Relaxed crystal structures

Ti2MnCo (Fm-3m), no spin, relaxed in r2SCAN:
{"group": "Fm-3m", "cell": {"a": 5.901}, "sites": [["Ti", "8c", 0.25, 0.25, 0.25], ["Mn", "4a", 0, 0, 0], ["Co", "4b", 0.5, 0.5, 0.5]]}

Ti5WSi4 (P4/m), relaxed in r2SCAN:
{"group": "P4/m", "cell": {"a": 6.585, "c": 3.425}, "sites": [["W", "1a", 0, 0, 0], ["Ti", "1c", 0.5, 0.5, 0], ["Ti", "4k", 0.1666, 0.6778, 0.5], ["Si", "4j", 0.3745, 0.8706, 0]]}

Ti4WSi3 (P-31m), relaxed in r2SCAN:
{"group": "P-31m", "cell": {"a": 7.417, "c": 5.087}, "sites": [["W", "2c", "1/3", "2/3", 0], ["Ti", "2d", "1/3", "2/3", 0.5], ["Ti", "6k", 0.2492, 0, 0.247], ["Si", "6k", 0.6072, 0, 0.2449]]}

Ti5CrSi4 (P4/m), no spin, relaxed in r2SCAN:
{"group": "P4/m", "cell": {"a": 6.482, "c": 3.468}, "sites": [["Cr", "1a", 0, 0, 0], ["Ti", "1c", 0.5, 0.5, 0], ["Ti", "4k", 0.1665, 0.6778, 0.5], ["Si", "4j", 0.3686, 0.8734, 0]]}

Ti4WSi3 (I4/mcm), relaxed in r2SCAN:
{"group": "I4/mcm", "cell": {"a": 6.418, "c": 11.749}, "sites": [["W", "4c", 0, 0, 0], ["Ti", "16l", 0.167, 0.667, 0.1483], ["Si", "4a", 0, 0, 0.25], ["Si", "8h", 0.3694, 0.8694, 0]]}

Ti5WSi4 (P4/mnc), no spin, relaxed in r2SCAN:
{"group": "P4/mnc", "cell": {"a": 6.573, "c": 6.879}, "sites": [["W", "2a", 0, 0, 0], ["Ti", "2b", 0, 0, 0.5], ["Ti", "8g", 0.172, 0.672, 0.25], ["Si", "8h", 0.3717, 0.8728, 0]]}

Ti5MoSi4 (P4/m), relaxed in r2SCAN:
{"group": "P4/m", "cell": {"a": 6.59, "c": 3.43}, "sites": [["Mo", "1a", 0, 0, 0], ["Ti", "1c", 0.5, 0.5, 0], ["Ti", "4k", 0.1671, 0.6775, 0.5], ["Si", "4j", 0.3745, 0.8709, 0]]}
